Relaxed structures from a DFT study of Ge on Si's site at the Frank partial of interstitial type in Si (Fd-3m)

They can include metastable forms and reference structures, such as a clean host or a free molecule. Learned potentials proposed many of the starting structures, and made any amorphous part.

The defect in the dipole's cell (GeSi623), relaxed in r2SCAN:
624
Lattice="20.0514 -20.3168 -0.0005 20.2121 20.3168 -0.0013 0 0 15.3992" pbc="T T T"
Si 25.358 -12.39 0.02
Si 18.647 -9.758 0.019
Si 14.112 -9.166 0.003
Si 20.896 -9.009 0.039
Si 14.131 -6.773 0.042
Si 25.559 6.786 0.041
Si 18.796 9.021 0.039
Si 25.576 9.178 0.002
Si 21.044 9.771 0.017
Si 14.335 12.402 0.02
Si 25.373 -10.047 0.058
Si 27.657 -9.516 0.102
Si 27.653 -7.134 0.119
Si 20.92 -6.658 0.079
Si 29.917 -6.552 0.131
Si 23.2 -5.969 0.1
Si 16.365 -5.898 0.067
Si 23.243 -3.593 0.14
Si 16.379 -3.517 0.118
Si 11.797 -2.812 0.12
Si 18.658 -2.737 0.128
Si 21.033 2.751 0.128
Si 27.894 2.825 0.119
Si 23.311 3.531 0.117
Si 16.449 3.606 0.14
Si 23.325 5.912 0.066
Si 16.493 5.982 0.1
Si 9.776 6.564 0.132
Si 18.771 6.67 0.078
Si 12.04 7.146 0.119
Si 12.038 9.529 0.102
Si 14.321 10.059 0.058
Si 29.935 -4.154 0.176
Si 25.529 -2.883 0.167
Si 18.708 -0.365 0.192
Si 20.983 0.378 0.192
Si 14.163 2.898 0.167
Si 9.757 4.167 0.176
Si 25.519 -0.461 0.279
Si 14.172 0.477 0.279
Si 11.913 -0.293 0.425
Si 27.778 0.307 0.424
Si 8.302 -1.339 1.472
Si 31.39 1.351 1.471
Si 6.014 -1.136 1.597
Si 33.678 1.148 1.596
Si 19.749 -19.148 1.749
Si 35.846 -1.945 1.737
Si 33.737 -1.114 1.653
Si 5.955 1.125 1.655
Si 3.846 1.956 1.738
Si 37.814 1.979 1.731
Si 22.09 18.348 1.731
Si 19.943 19.157 1.748
Si 17.561 -15.996 1.835
Si 6.386 -4.769 1.84
Si 8.503 -3.635 1.839
Si 31.188 3.647 1.838
Si 33.306 4.781 1.838
Si 22.131 16.007 1.834
Si 24.119 -16.061 1.869
Si 19.756 -15.204 1.853
Si 26.442 -13.25 1.944
Si 13.078 -13.21 1.866
Si 19.753 -12.873 1.897
Si 15.261 -12.233 1.887
Si 21.988 -12.144 1.919
Si 15.269 -9.875 1.924
Si 10.803 -9.577 1.89
Si 17.498 -9.018 1.943
Si 10.853 -7.197 1.887
Si 33.33 -4.729 1.896
Si 35.625 -4.245 1.868
Si 6.363 4.741 1.897
Si 28.837 7.209 1.886
Si 22.192 9.031 1.946
Si 28.882 9.589 1.889
Si 24.42 9.887 1.924
Si 17.704 12.155 1.918
Si 24.429 12.245 1.886
Si 19.939 12.884 1.896
Si 26.612 13.222 1.865
Si 13.251 13.262 1.944
Si 19.936 15.215 1.853
Si 28.741 -10.437 2.03
Si 22.009 -9.808 1.961
Si 24.285 -9.18 1.986
Si 30.999 -7.488 2.04
Si 24.307 -6.817 2.021
Si 17.515 -6.656 1.987
Si 26.587 -6.198 2.047
Si 12.974 -6.032 1.97
Si 19.778 -5.881 2.007
Si 12.964 -3.594 2.034
Si 19.811 -3.517 2.049
Si 15.224 -2.733 2.048
Si 24.466 2.749 2.049
Si 19.881 3.53 2.049
Si 26.726 3.608 2.034
Si 19.913 5.894 2.007
Si 26.716 6.045 1.969
Si 13.106 6.211 2.047
Si 22.175 6.669 1.987
Si 15.386 6.829 2.021
Si 8.694 7.5 2.041
Si 15.408 9.193 1.985
Si 17.683 9.82 1.961
Si 10.955 10.449 2.03
Si 26.623 -3.79 2.082
Si 28.901 -3.145 2.135
Si 22.099 -2.786 2.067
Si 22.123 -0.41 2.124
Si 17.568 0.423 2.124
Si 17.593 2.8 2.067
Si 10.791 3.159 2.136
Si 13.069 3.804 2.083
Si 15.301 -0.338 2.176
Si 24.389 0.353 2.176
Si 28.815 -0.707 2.424
Si 10.877 0.72 2.424
Si 8.827 -0.069 3.335
Si 30.865 0.081 3.333
Si 5.038 -1.928 3.544
Si 34.654 1.938 3.543
Si 32.537 -1.585 3.573
Si 2.884 -1.16 3.647
Si 36.809 1.17 3.645
Si 7.155 1.596 3.575
Si 20.762 -18.346 3.678
Si 36.845 -1.143 3.661
Si 2.848 1.153 3.663
Si 18.931 18.354 3.678
Si 20.833 -16.004 3.772
Si 23.049 -15.262 3.796
Si 16.466 -15.23 3.766
Si 16.429 -12.908 3.807
Si 23.079 -12.948 3.841
Si 18.642 -12.1 3.826
Si 11.949 -10.235 3.815
Si 14.108 -9.166 3.85
Si 9.705 -6.542 3.802
Si 5.182 -4.217 3.756
Si 9.726 -4.152 3.787
Si 32.247 -3.87 3.818
Si 7.445 3.882 3.819
Si 29.965 4.164 3.786
Si 34.51 4.228 3.754
Si 29.985 6.554 3.801
Si 32.12 7.717 3.794
Si 27.737 10.247 3.816
Si 21.05 12.111 3.825
Si 27.783 12.611 3.795
Si 23.262 12.919 3.807
Si 16.614 12.96 3.84
Si 23.226 15.241 3.765
Si 16.644 15.273 3.796
Si 18.86 16.012 3.773
Si 25.358 -12.39 3.87
Si 25.377 -10.047 3.906
Si 18.646 -9.758 3.861
Si 20.896 -9.008 3.889
Si 14.13 -6.772 3.891
Si 20.921 -6.657 3.928
Si 23.2 -5.969 3.949
Si 16.363 -5.893 3.913
Si 23.325 5.912 3.916
Si 16.493 5.982 3.949
Si 18.771 6.67 3.928
Si 25.56 6.786 3.891
Si 18.796 9.021 3.888
Si 25.577 9.179 3.852
Si 21.044 9.771 3.867
Si 14.321 10.059 3.908
Si 14.335 12.402 3.87
Si 27.66 -9.516 3.951
Si 27.654 -7.133 3.968
Si 29.917 -6.551 3.98
Si 29.935 -4.154 4.025
Si 23.243 -3.593 3.989
Si 16.378 -3.514 3.965
Si 25.529 -2.883 4.017
Si 11.797 -2.812 3.969
Si 18.658 -2.737 3.978
Si 18.708 -0.365 4.041
Si 20.983 0.379 4.041
Si 21.034 2.751 3.977
Si 27.894 2.825 3.968
Si 14.163 2.897 4.017
Si 23.312 3.531 3.967
Si 16.449 3.606 3.99
Si 9.757 4.167 4.026
Si 9.776 6.564 3.981
Si 12.04 7.147 3.969
Si 12.037 9.529 3.952
Si 25.519 -0.461 4.128
Si 14.173 0.475 4.129
Si 11.913 -0.294 4.274
Si 27.779 0.308 4.274
Si 8.302 -1.339 5.322
Si 31.39 1.351 5.321
Si 6.015 -1.136 5.447
Si 33.677 1.146 5.446
Si 33.737 -1.115 5.503
Si 5.955 1.125 5.505
Si 19.749 -19.148 5.599
Si 35.846 -1.945 5.587
Si 3.846 1.956 5.588
Si 37.814 1.978 5.58
Si 22.09 18.348 5.581
Si 19.943 19.158 5.598
Si 24.119 -16.061 5.718
Si 17.561 -15.997 5.685
Si 19.757 -15.209 5.701
Si 13.079 -13.21 5.716
Si 19.756 -12.879 5.743
Si 15.262 -12.233 5.736
Si 10.806 -9.577 5.74
Si 10.853 -7.197 5.737
Si 6.386 -4.769 5.69
Si 33.33 -4.729 5.746
Si 35.625 -4.245 5.717
Si 8.503 -3.636 5.689
Si 31.188 3.647 5.688
Si 6.362 4.741 5.747
Si 33.306 4.78 5.688
Si 28.837 7.209 5.736
Si 28.884 9.589 5.739
Si 24.429 12.245 5.736
Si 19.939 12.884 5.746
Si 26.612 13.222 5.715
Si 19.936 15.215 5.702
Si 22.131 16.007 5.684
Si 26.442 -13.25 5.794
Si 21.988 -12.144 5.77
Si 15.263 -9.875 5.77
Si 22.017 -9.808 5.806
Si 24.291 -9.18 5.832
Si 17.482 -9.007 5.769
Si 17.513 -6.65 5.832
Si 12.974 -6.032 5.82
Si 26.716 6.045 5.819
Si 22.175 6.669 5.837
Si 22.192 9.031 5.795
Si 15.408 9.193 5.835
Si 17.683 9.82 5.81
Si 24.42 9.887 5.774
Si 17.704 12.155 5.768
Si 13.251 13.262 5.794
Si 28.74 -10.436 5.88
Si 30.999 -7.488 5.89
Si 24.308 -6.816 5.871
Si 26.587 -6.197 5.896
Si 19.779 -5.882 5.856
Si 26.624 -3.789 5.932
Si 12.965 -3.595 5.884
Si 19.811 -3.518 5.899
Si 22.099 -2.786 5.917
Si 15.225 -2.735 5.899
Si 24.466 2.749 5.899
Si 17.593 2.799 5.917
Si 19.881 3.53 5.898
Si 26.726 3.608 5.884
Si 13.069 3.803 5.933
Si 19.913 5.894 5.856
Si 13.106 6.211 5.897
Si 15.386 6.829 5.871
Si 8.694 7.5 5.891
Si 10.954 10.449 5.881
Si 28.902 -3.145 5.985
Si 22.123 -0.41 5.974
Si 15.302 -0.339 6.027
Si 17.568 0.423 5.974
Si 24.39 0.353 6.026
Si 10.791 3.159 5.986
Si 28.815 -0.706 6.273
Si 10.877 0.72 6.274
Si 8.828 -0.069 7.184
Si 30.865 0.081 7.184
Si 5.038 -1.928 7.394
Si 32.537 -1.585 7.423
Si 7.155 1.596 7.425
Si 34.653 1.936 7.393
Si 20.761 -18.344 7.529
Si 2.883 -1.159 7.496
Si 36.845 -1.144 7.511
Si 2.847 1.154 7.513
Si 36.809 1.17 7.495
Si 18.931 18.354 7.528
Si 20.832 -16.002 7.624
Si 23.048 -15.263 7.646
Si 16.463 -15.234 7.616
Si 5.182 -4.217 7.605
Si 9.726 -4.152 7.637
Si 29.965 4.164 7.636
Si 34.508 4.225 7.604
Si 32.12 7.717 7.644
Si 27.783 12.611 7.644
Si 23.226 15.241 7.615
Si 16.644 15.273 7.646
Si 18.86 16.012 7.623
Si 16.425 -12.914 7.658
Si 23.079 -12.949 7.691
Si 25.358 -12.39 7.72
Si 18.643 -12.132 7.675
Si 11.952 -10.235 7.667
Ge 18.649 -9.755 7.718
Si 14.113 -9.166 7.703
Si 20.931 -8.997 7.739
Si 14.13 -6.773 7.742
Si 9.705 -6.543 7.652
Si 32.247 -3.87 7.668
Si 7.445 3.882 7.669
Si 29.986 6.555 7.651
Si 25.56 6.786 7.741
Si 18.796 9.021 7.738
Si 25.577 9.179 7.702
Si 21.044 9.771 7.717
Si 27.738 10.247 7.665
Si 21.05 12.111 7.675
Si 14.335 12.402 7.719
Si 23.262 12.919 7.657
Si 16.614 12.96 7.69
Si 25.374 -10.047 7.758
Si 27.658 -9.516 7.802
Si 27.653 -7.133 7.818
Si 20.927 -6.65 7.778
Si 29.917 -6.551 7.83
Si 23.204 -5.963 7.799
Si 16.365 -5.9 7.766
Si 23.246 -3.588 7.839
Si 16.38 -3.519 7.817
Si 11.798 -2.812 7.819
Si 18.658 -2.738 7.828
Si 21.034 2.751 7.827
Si 27.894 2.826 7.818
Si 23.312 3.531 7.817
Si 16.449 3.605 7.839
Si 23.325 5.912 7.766
Si 16.492 5.982 7.799
Si 9.776 6.564 7.831
Si 18.771 6.67 7.778
Si 12.04 7.146 7.819
Si 12.037 9.529 7.802
Si 14.321 10.059 7.758
Si 29.935 -4.154 7.875
Si 25.532 -2.88 7.867
Si 18.708 -0.366 7.891
Si 20.984 0.378 7.891
Si 14.163 2.897 7.867
Si 9.757 4.167 7.876
Si 25.52 -0.459 7.978
Si 14.173 0.475 7.979
Si 11.913 -0.294 8.124
Si 27.78 0.309 8.124
Si 8.302 -1.339 9.172
Si 31.39 1.351 9.171
Si 6.014 -1.136 9.297
Si 33.677 1.146 9.296
Si 19.749 -19.148 9.449
Si 35.846 -1.945 9.437
Si 33.737 -1.115 9.354
Si 5.955 1.125 9.355
Si 3.846 1.956 9.438
Si 37.814 1.978 9.431
Si 22.09 18.348 9.431
Si 19.943 19.158 9.448
Si 17.561 -15.997 9.535
Si 6.386 -4.769 9.539
Si 8.503 -3.636 9.539
Si 31.188 3.648 9.538
Si 33.306 4.78 9.538
Si 22.131 16.007 9.534
Si 24.118 -16.061 9.569
Si 19.758 -15.21 9.557
Si 13.079 -13.21 9.566
Si 26.442 -13.25 9.644
Si 19.755 -12.88 9.6
Si 15.262 -12.233 9.588
Si 21.988 -12.144 9.618
Si 15.263 -9.875 9.629
Si 10.806 -9.577 9.591
Si 10.853 -7.197 9.587
Si 33.33 -4.729 9.596
Si 35.625 -4.245 9.567
Si 6.362 4.741 9.597
Si 28.837 7.21 9.586
Si 22.192 9.031 9.645
Si 28.884 9.589 9.589
Si 24.42 9.887 9.623
Si 17.704 12.155 9.618
Si 24.43 12.245 9.586
Si 19.939 12.884 9.596
Si 26.613 13.222 9.565
Si 13.251 13.262 9.644
Si 19.936 15.215 9.552
Si 28.74 -10.436 9.731
Si 22.018 -9.808 9.665
Si 24.291 -9.18 9.688
Si 17.482 -9.007 9.674
Si 30.999 -7.488 9.74
Si 24.308 -6.816 9.721
Si 17.513 -6.65 9.692
Si 26.587 -6.197 9.747
Si 12.974 -6.032 9.67
Si 19.779 -5.882 9.707
Si 12.965 -3.595 9.734
Si 19.811 -3.518 9.749
Si 15.225 -2.735 9.749
Si 24.466 2.749 9.749
Si 19.881 3.53 9.748
Si 26.726 3.608 9.733
Si 19.913 5.894 9.706
Si 26.716 6.046 9.669
Si 13.106 6.211 9.747
Si 22.175 6.669 9.687
Si 15.386 6.829 9.721
Si 8.694 7.5 9.741
Si 15.408 9.193 9.685
Si 17.683 9.82 9.66
Si 10.954 10.449 9.731
Si 26.624 -3.789 9.782
Si 28.902 -3.145 9.835
Si 22.1 -2.786 9.767
Si 22.124 -0.409 9.824
Si 17.568 0.423 9.824
Si 17.593 2.799 9.767
Si 10.791 3.159 9.835
Si 13.069 3.803 9.782
Si 15.302 -0.34 9.876
Si 24.39 0.353 9.876
Si 28.815 -0.706 10.123
Si 10.877 0.72 10.124
Si 8.827 -0.069 11.034
Si 30.865 0.081 11.034
Si 5.038 -1.928 11.244
Si 34.654 1.938 11.243
Si 32.537 -1.585 11.273
Si 2.884 -1.16 11.346
Si 36.809 1.17 11.345
Si 7.155 1.596 11.275
Si 20.762 -18.346 11.379
Si 36.845 -1.143 11.361
Si 2.848 1.153 11.363
Si 18.931 18.354 11.377
Si 20.834 -16.005 11.476
Si 23.049 -15.262 11.496
Si 16.466 -15.23 11.466
Si 16.429 -12.908 11.509
Si 23.078 -12.948 11.54
Si 18.641 -12.1 11.525
Si 11.949 -10.235 11.518
Si 9.705 -6.542 11.502
Si 5.182 -4.218 11.455
Si 9.726 -4.152 11.487
Si 32.247 -3.87 11.518
Si 7.445 3.882 11.519
Si 29.965 4.164 11.486
Si 34.51 4.228 11.454
Si 29.985 6.555 11.501
Si 32.12 7.717 11.495
Si 27.737 10.247 11.515
Si 21.05 12.111 11.524
Si 27.783 12.611 11.494
Si 23.262 12.919 11.506
Si 16.614 12.96 11.54
Si 23.226 15.241 11.464
Si 16.644 15.273 11.496
Si 18.86 16.012 11.473
Si 25.358 -12.39 11.57
Si 25.377 -10.047 11.61
Si 18.646 -9.758 11.575
Si 14.108 -9.166 11.556
Si 20.895 -9.008 11.588
Si 14.13 -6.773 11.592
Si 20.921 -6.657 11.629
Si 23.2 -5.969 11.649
Si 16.363 -5.893 11.619
Si 23.325 5.912 11.615
Si 16.493 5.982 11.649
Si 18.771 6.67 11.628
Si 25.559 6.786 11.591
Si 18.796 9.021 11.588
Si 25.577 9.179 11.551
Si 21.044 9.771 11.567
Si 14.321 10.059 11.608
Si 14.335 12.402 11.569
Si 27.66 -9.516 11.653
Si 27.654 -7.133 11.668
Si 29.917 -6.551 11.68
Si 29.935 -4.154 11.725
Si 23.243 -3.593 11.689
Si 16.378 -3.514 11.669
Si 25.529 -2.883 11.716
Si 11.797 -2.812 11.669
Si 18.658 -2.737 11.678
Si 18.708 -0.365 11.741
Si 20.984 0.379 11.741
Si 21.034 2.751 11.677
Si 27.894 2.826 11.668
Si 14.163 2.897 11.716
Si 23.312 3.531 11.667
Si 16.449 3.606 11.689
Si 9.757 4.167 11.726
Si 9.776 6.564 11.681
Si 12.04 7.147 11.668
Si 12.037 9.529 11.652
Si 25.519 -0.461 11.828
Si 14.173 0.475 11.828
Si 11.913 -0.294 11.974
Si 27.779 0.308 11.974
Si 8.302 -1.34 13.022
Si 31.391 1.352 13.021
Si 6.014 -1.136 13.147
Si 33.678 1.148 13.146
Si 33.737 -1.114 13.203
Si 5.955 1.125 13.205
Si 19.749 -19.149 13.299
Si 35.847 -1.945 13.286
Si 3.846 1.956 13.288
Si 37.814 1.979 13.28
Si 22.09 18.348 13.281
Si 19.943 19.157 13.298
Si 24.119 -16.061 13.418
Si 17.561 -15.996 13.385
Si 19.756 -15.204 13.403
Si 13.078 -13.21 13.416
Si 19.753 -12.872 13.446
Si 15.261 -12.233 13.437
Si 10.803 -9.577 13.441
Si 10.853 -7.197 13.437
Si 6.385 -4.769 13.39
Si 33.33 -4.729 13.446
Si 35.625 -4.245 13.417
Si 8.503 -3.636 13.389
Si 31.188 3.648 13.387
Si 6.363 4.741 13.447
Si 33.306 4.781 13.388
Si 28.837 7.209 13.436
Si 28.882 9.588 13.44
Si 24.429 12.245 13.435
Si 19.939 12.884 13.446
Si 26.612 13.222 13.415
Si 19.936 15.215 13.402
Si 22.131 16.007 13.384
Si 26.442 -13.25 13.494
Si 21.988 -12.144 13.468
Si 15.269 -9.875 13.475
Si 22.009 -9.808 13.51
Si 24.285 -9.18 13.535
Si 17.498 -9.018 13.5
Si 17.515 -6.656 13.538
Si 12.974 -6.032 13.52
Si 26.716 6.045 13.519
Si 22.175 6.669 13.537
Si 22.192 9.031 13.495
Si 15.408 9.193 13.535
Si 17.683 9.82 13.51
Si 24.42 9.887 13.473
Si 17.704 12.155 13.468
Si 13.251 13.262 13.494
Si 28.741 -10.436 13.581
Si 30.999 -7.488 13.59
Si 24.307 -6.817 13.571
Si 26.587 -6.198 13.596
Si 19.778 -5.881 13.557
Si 26.623 -3.79 13.632
Si 12.964 -3.594 13.585
Si 19.811 -3.517 13.599
Si 22.099 -2.786 13.617
Si 15.224 -2.733 13.6
Si 24.466 2.749 13.598
Si 17.593 2.8 13.617
Si 19.881 3.53 13.598
Si 26.726 3.608 13.583
Si 13.069 3.803 13.632
Si 19.913 5.894 13.556
Si 13.106 6.211 13.596
Si 15.386 6.829 13.571
Si 8.694 7.5 13.591
Si 10.955 10.449 13.581
Si 28.901 -3.145 13.685
Si 22.123 -0.41 13.674
Si 15.302 -0.338 13.727
Si 17.568 0.423 13.674
Si 24.39 0.353 13.726
Si 10.791 3.159 13.685
Si 28.815 -0.707 13.973
Si 10.877 0.72 13.973
Si 8.828 -0.069 14.884
Si 30.865 0.081 14.883
Si 5.038 -1.927 15.094
Si 32.537 -1.585 15.123
Si 7.155 1.596 15.125
Si 34.655 1.939 15.093
Si 20.761 -18.343 15.228
Si 2.883 -1.159 15.196
Si 36.845 -1.143 15.211
Si 2.847 1.154 15.212
Si 36.809 1.17 15.194
Si 18.931 18.353 15.227
Si 20.832 -16.001 15.323
Si 23.049 -15.262 15.346
Si 16.466 -15.229 15.315
Si 5.182 -4.217 15.305
Si 9.726 -4.151 15.337
Si 29.965 4.164 15.336
Si 34.51 4.228 15.303
Si 32.12 7.717 15.344
Si 27.782 12.611 15.344
Si 23.226 15.241 15.314
Si 16.644 15.273 15.345
Si 18.86 16.011 15.323
Si 16.429 -12.907 15.357
Si 23.078 -12.948 15.39
Si 18.642 -12.099 15.375
Si 11.951 -10.235 15.366
Si 9.704 -6.542 15.352
Si 32.247 -3.87 15.367
Si 7.445 3.882 15.369
Si 29.985 6.554 15.35
Si 27.736 10.247 15.365
Si 21.05 12.111 15.374
Si 23.262 12.919 15.356
Si 16.614 12.96 15.39
